Relaxed structures: Ge/Si0.9375Ge0.0625 on Si0.03Ge0.97(001)

Each layer is strained to the substrate's lattice, and an alloy is one quasirandom cell.

Bulk Si0.9375Ge0.0625, strained in its (001) plane (Si0.9375Ge0.0625), relaxed in r2SCAN+rVV10:
{"group": "C2", "cell": {"a": 11.288, "b": 11.288, "c": 10.581, "beta": 90.0}, "sites": [["Ge", "4c", 0.1256, 0.8749, 0.3744], ["Si", "2a", 0, 0.2504, 0], ["Si", "2a", 0, 0.75, 0], ["Si", "2b", 0, 0.2501, 0.5], ["Si", "2b", 0, 0.747, 0.5], ["Si", "4c", 0.0002, 0.4998, 0.7505], ["Si", "4c", 0.0015, 0.0015, 0.7519], ["Si", "4c", 0.1245, 0.3749, 0.8755], ["Si", "4c", 0.1246, 0.3751, 0.3745], ["Si", "4c", 0.1249, 0.6246, 0.6254], ["Si", "4c", 0.1249, 0.1255, 0.1246], ["Si", "4c", 0.125, 0.1254, 0.6256], ["Si", "4c", 0.1251, 0.6245, 0.1244], ["Si", "4c", 0.1254, 0.8751, 0.8755], ["Si", "4c", 0.2481, 0.2486, 0.7525], ["Si", "4c", 0.2484, 0.5015, 0.4981], ["Si", "4c", 0.2498, 0.4998, 0.9994], ["Si", "4c", 0.25, 0.2501, 0.2501]]}

A superlattice of the two layers (50 Ge and 46 Si atoms), relaxed in r2SCAN:
96
Lattice="7.9818 0 0 0 7.9818 0 0 0 32.8388" pbc="T T T"
Ge 3.991 -0.001 0.685
Ge 0 3.993 0.687
Ge 3.991 3.991 0.683
Ge 0 7.979 0.688
Ge 1.996 3.992 2.108
Ge 5.986 3.992 2.107
Ge 1.996 7.981 2.108
Ge 5.986 7.981 2.108
Ge 1.996 1.995 3.523
Ge 5.986 1.996 3.523
Ge 1.996 5.986 3.525
Ge 5.986 5.986 3.525
Ge 0 1.996 4.94
Ge 3.991 1.996 4.941
Ge 0 5.986 4.941
Ge 3.991 5.986 4.942
Ge 0 0 6.358
Ge 3.991 0 6.358
Ge 0 3.991 6.358
Ge 3.991 3.991 6.359
Ge 1.995 0 7.776
Ge 5.986 0 7.776
Ge 1.995 3.991 7.776
Ge 5.986 3.991 7.776
Ge 1.995 1.995 9.193
Ge 5.986 1.995 9.194
Ge 1.995 5.986 9.193
Ge 5.986 5.986 9.194
Ge 0 1.996 10.61
Ge 3.991 1.996 10.61
Ge 0 5.986 10.611
Ge 3.991 5.986 10.61
Ge 0 0.001 12.027
Ge 3.991 0 12.028
Ge 0 3.99 12.028
Ge 3.991 3.991 12.028
Ge 1.995 -0.001 13.446
Ge 5.986 -0.001 13.445
Ge 1.995 3.991 13.446
Ge 5.986 3.991 13.445
Ge 1.995 1.995 14.863
Ge 5.987 1.995 14.862
Ge 1.996 5.987 14.864
Ge 5.986 5.987 14.863
Ge 3.992 1.995 16.285
Ge 7.981 1.995 16.286
Ge 3.992 5.987 16.285
Ge 7.981 5.987 16.285
Si -0.001 0 17.649
Si 3.991 0.002 17.647
Si 3.993 3.989 17.645
Si 7.98 3.991 17.645
Si 1.997 3.991 18.947
Si 1.997 0 18.957
Si 5.985 0 18.959
Si 5.985 3.991 18.959
Si 1.995 2.001 20.268
Si 5.986 1.995 20.277
Si 1.997 5.981 20.269
Si 5.985 5.986 20.278
Si 0.005 1.999 21.585
Si 3.986 1.999 21.592
Si 0.005 5.982 21.59
Si 3.986 5.983 21.593
Si 0.026 0.005 22.89
Si 3.966 0 22.899
Si 0.001 3.986 22.912
Si 3.99 3.991 22.92
Si 1.991 0.004 24.234
Ge 5.991 0.004 24.235
Si 1.991 3.987 24.235
Si 5.991 3.987 24.236
Si 1.97 5.985 25.541
Si 1.994 1.996 25.562
Si 5.987 2.021 25.584
Si 6.012 5.961 25.563
Si 0.004 2 26.891
Si 3.987 2 26.892
Si 0.004 5.982 26.89
Ge 3.987 5.981 26.891
Si 0 0.001 28.205
Si 3.991 0.025 28.227
Si 0.005 3.99 28.214
Si 3.986 3.965 28.236
Si 1.992 0.005 29.533
Si 5.99 0.005 29.533
Si 1.992 3.986 29.544
Si 5.99 3.986 29.534
Si 5.986 5.987 30.847
Si 1.99 1.994 30.86
Si 5.992 1.995 30.856
Si 1.996 5.988 30.85
Si -0.001 1.995 32.171
Si 3.991 1.995 32.161
Si -0.001 5.987 32.16
Si 3.992 5.987 32.159
